Relaxed structures: TlZr on amorphous SiO2

The learned potential PET-MAD made the oxide and the electrode by melting and quenching. DFT then relaxed the atoms toward forces of 0.1 eV/Å.

A periodic stack of oxide and electrode (O68Si34Tl24Zr23), relaxed in r2SCAN:
149
Lattice="10.5 0 0 0 10.5 0 0 0 27.2203" pbc="T T T"
O 5.488 5.511 0.301
Si 3.752 8.646 0.388
Si 5.369 3.942 0.672
O 9.567 4.097 0.738
O 6.893 3.394 0.765
Si 0.461 4.945 0.872
Si 6.116 6.841 0.978
O 7.526 10.003 1.117
O 1.778 4.042 1.167
O 4.9 7.875 1.228
O 3.026 9.655 1.406
Si 8.334 3.364 1.522
O 8.741 1.815 1.69
O 2.625 1.716 1.909
O 4.394 3.767 1.964
Si 2.833 3.3 2.145
O 0.237 5.952 2.116
Si 8.305 0.364 2.242
O 6.953 6.411 2.298
Si 2.834 0.251 2.561
O 9.622 10.032 2.63
O 8.053 4.076 2.958
O 7.361 0.58 3.534
Si 7.595 5.534 3.505
O 1.588 10.279 3.455
O 4.082 0.378 3.59
Si 0.019 6.431 3.641
O 2.513 3.689 3.677
O 0.358 7.989 3.72
Si 0.185 9.569 3.746
O 8.961 6.209 4.08
O 5.064 7.677 4.219
O 6.418 5.39 4.632
O 1.095 5.706 4.614
O 0.309 2.025 4.765
Si 2.329 4.71 4.912
Si 7.054 0.505 5.116
Si 5.142 6.28 5.111
Si 4.174 0.598 5.197
O 3.748 5.462 5.188
O 10.159 9.996 5.223
O 5.651 1.28 5.44
O 6.8 9.431 5.514
Si 5.415 8.572 5.574
O 2.897 1.414 5.739
Si 9.944 1.009 5.765
O 8.329 1.173 5.911
Si 1.491 2.199 5.945
O 4.228 9.625 5.905
O 1.882 3.756 6.162
O 5.463 7.185 6.483
O 0.466 1.419 7.016
Tl 6.803 2.56 8.731
Tl 9.39 7.704 8.713
Tl 1.89 5.978 8.9
Tl 4.492 0.34 9.1
Tl 6.44 5.637 9.47
Tl 3.866 3.393 9.725
Tl 9.746 2.555 9.984
Tl 0.509 9.533 10.78
Tl 9.499 5.597 10.934
Tl 7.666 9.13 10.943
Zr 2.72 1.006 11.418
Zr 6.154 1.086 11.59
Zr 1.504 3.937 11.641
Zr 4.529 8.878 11.624
Tl 4.08 5.946 11.737
Tl 7.589 3.607 12.184
Zr 1.435 6.962 12.169
Zr 9.516 0.984 12.613
Zr 6.885 6.494 12.634
Zr 4.475 3.185 12.844
Zr 9.527 7.849 13.078
Zr 1.7 9.563 13.64
Zr 9.942 4.786 13.815
Zr 7.033 9.417 13.818
Zr 4.399 0.351 14.121
Zr 1.755 2.163 14.063
Zr 2.539 5.064 14.49
Zr 7.028 1.895 14.561
Zr 4.408 7.835 14.576
Tl 5.79 4.981 15.088
Zr 9.583 9.947 15.29
Tl 0.81 7.365 15.51
Tl 9.757 2.402 15.586
Zr 7.93 7.087 15.562
Zr 4.098 2.665 15.975
Zr 2.122 0.008 16.417
Zr 6.405 10.184 16.694
Tl 9.875 5.118 17.278
Zr 1.531 2.962 17.465
Tl 2.822 5.694 17.45
Tl 4.486 8.12 17.603
Tl 6.906 2.677 17.658
Tl 8.604 8.633 18.039
Tl 9.585 1.018 18.235
Tl 6.685 5.784 18.188
Tl 4.178 0.828 18.378
Tl 4.405 3.96 19.527
O 0.255 7.94 19.919
O 1.177 2.573 20.521
O 0.612 5.302 20.777
O 1.855 10.292 20.855
Si 0.11 6.791 21.145
Si 0.803 9.034 21.062
Si 0.522 3.81 21.416
Si 1.774 1.335 21.47
O 9.485 3.428 21.649
O 9.938 9.695 21.636
O 9.117 6.683 21.793
O 3.106 2.047 22.113
O 1.107 7.748 22.086
O 6.925 3.325 22.313
O 3.974 7.38 22.496
O 8.546 1.1 22.595
Si 8.415 2.692 22.594
O 6.777 7.81 22.582
O 0.71 1.181 22.7
Si 9.889 0.251 22.849
O 1.352 3.85 22.82
O 3.768 4.745 22.868
Si 8.093 6.957 23.03
Si 2.887 3.38 23.08
Si 5.324 7.894 23.305
O 7.473 5.61 23.649
Si 3.726 6.186 23.635
Si 7.057 4.081 23.79
O 5.131 9.381 23.887
O 8.436 3.249 24.153
O 8.889 7.688 24.223
O 9.956 10.071 24.291
O 5.085 6.699 24.444
O 3.261 2.891 24.57
O 5.787 3.777 24.705
O 2.49 6.183 24.684
O 5.208 1.192 25.064
Si 9.842 8.668 25.079
Si 4.711 2.7 25.265
O 0.79 8.024 25.311
Si 5.377 10.114 25.304
O 6.883 9.82 25.796
Si 1.709 6.865 25.947
O 4.349 9.553 26.41
O 9.225 8.985 26.539
O 0.788 5.777 26.733
O 4.556 3.067 26.813
O 2.739 7.544 26.995
Si 7.688 9.107 27.002
O 7.15 7.597 27.216

A periodic stack of oxide and electrode (O68Si34Tl24Zr23), relaxed in r2SCAN:
149
Lattice="10.5 0 0 0 10.5 0 0 0 28.1984" pbc="T T T"
O 4.7 1.897 0.019
O 7.643 8.785 0.74
Si 9.017 7.926 0.804
O 2.629 0.643 1.012
Si 6.152 9.313 0.99
O 10.031 9.01 1.401
Si 5.247 1.742 1.528
O 6.019 0.327 1.644
O 9.242 6.584 1.714
O 5.595 8.168 1.961
O 5.862 3.177 2.078
O 0.453 0.711 2.176
O 1.388 6.425 2.287
O 3.568 4.786 2.352
Si 2.034 1.061 2.501
O 3.928 2.017 2.573
Si 9.986 10.042 2.624
Si 10.358 6.022 2.769
Si 4.477 3.572 2.923
O 10.325 4.409 2.937
O 8.522 0.133 3.102
Si 2.75 6.018 3.084
O 1.6 2.494 3.229
O 3.791 7.209 3.39
Si 5.309 7.762 3.471
O 2.591 10.441 3.569
Si 0.257 3.158 3.888
O 0.063 9.284 3.931
O 9.381 2.335 4.154
O 9.989 6.624 4.221
O 6.316 6.684 4.198
O 5.519 9.11 4.356
Si 8.421 1.058 4.462
O 4.687 3.844 4.473
O 2.227 5.594 4.531
O 6.871 1.458 4.856
Si 2.864 10.431 5.17
O 3.995 1.125 5.313
O 0.804 3.574 5.371
Si 10.455 9.702 5.487
O 9.166 0.201 5.654
Si 1.682 4.849 5.837
Si 6.648 6.516 5.809
Si 9.854 6.768 5.82
Si 5.541 1.346 5.858
O 3.585 9.165 5.948
O 1.366 10.463 5.864
Si 5.223 9.111 5.967
Si 4.68 4.093 6.08
O 8.254 6.42 6.129
O 10.172 8.307 6.28
O 5.779 5.256 6.352
O 0.54 5.84 6.518
O 3.123 4.415 6.56
O 5.961 7.806 6.565
O 5.357 2.731 6.691
O 5.816 10.454 6.666
Tl 0.365 10.16 9.104
Tl 4.407 5.048 9.49
Tl 6.933 8.346 9.772
Tl 4.01 1.888 9.858
Tl 1.249 6.73 10.029
Tl 8.051 0.708 10.356
Tl 7.239 5.375 10.826
Tl 2.011 4.054 11.293
Tl 3.994 7.518 11.416
Zr 0.101 1.694 11.543
Zr 9.526 8.328 11.47
Tl 2.249 9.965 11.746
Zr 5.452 10.243 11.809
Zr 6.753 2.741 12.093
Zr 9.781 5.049 12.457
Zr 3.8 1.913 12.959
Zr 6.613 7.481 13.038
Zr 4.47 5.127 13.2
Zr 1.323 7.056 13.3
Zr 8.084 10.268 13.279
Zr 1.53 3.217 14.077
Zr 9.234 2.413 14.221
Zr 0.525 10.398 14.156
Zr 3.973 8.709 14.251
Tl 7.357 4.755 14.367
Zr 9.208 7.667 14.376
Zr 6.254 1.346 14.784
Tl 2.791 5.96 15.54
Zr 10.371 5.141 15.598
Zr 4.579 3.43 15.718
Tl 6.626 8.972 15.728
Tl 2.987 0.794 15.781
Zr 5.533 6.328 16.149
Zr 1.126 8.297 16.17
Zr 8.866 0.198 16.378
Zr 0.39 2.317 16.87
Zr 7.842 3.271 17.047
Tl 8.36 6.746 17.253
Tl 4.112 8.841 17.712
Tl 5.973 1.016 17.819
Tl 2.45 4.196 17.886
Tl 0.941 10.234 18.401
Tl 5.5 4.277 18.691
Tl 1.09 6.867 18.812
Tl 9.796 4.618 19.178
Tl 8.947 1.632 19.338
Tl 3.391 1.472 19.396
O 8.938 9.125 20.677
O 1.335 8.446 21.378
O 6.863 7.609 21.484
Si 10.349 9.072 21.601
O 0.148 0.15 21.789
O 4.13 8.18 21.802
O 2.516 6.196 21.997
Si 8.044 8.617 21.986
O 5.077 5.722 22.179
Si 2.571 7.8 22.213
Si 5.461 7.31 22.271
O 0.812 2.5 22.672
O 3.101 3.839 22.845
Si 3.632 5.357 22.842
O 9.493 8.24 22.758
Si 0.309 1.03 23.106
O 7.297 9.577 23.096
Si 1.681 3.522 23.577
O 5.755 7.67 23.829
O 2.357 8.091 23.801
O 0.842 4.874 23.936
O 9.501 0.965 24.121
O 1.253 0.26 24.228
O 3.694 5.933 24.372
Si 6.623 8.902 24.434
O 1.998 2.807 24.984
Si 2.907 7.192 25.053
O 9.758 6.553 25.225
Si 10.484 0.295 25.29
O 5.607 9.852 25.271
Si 0.507 5.53 25.399
O 7.759 8.303 25.418
O 10.111 9.323 25.818
O 1.717 6.495 25.905
Si 9.246 7.933 25.936
O 3.744 8.141 26.049
O 0.201 1.445 26.424
Si 1.147 2.788 26.362
O 0.361 4.231 26.416
Si 4.51 9.515 26.439
O 3.431 0.216 26.68
O 2.259 2.571 27.508
O 9.303 7.509 27.487
O 5.315 9.296 27.819
Si 3.215 1.313 27.867
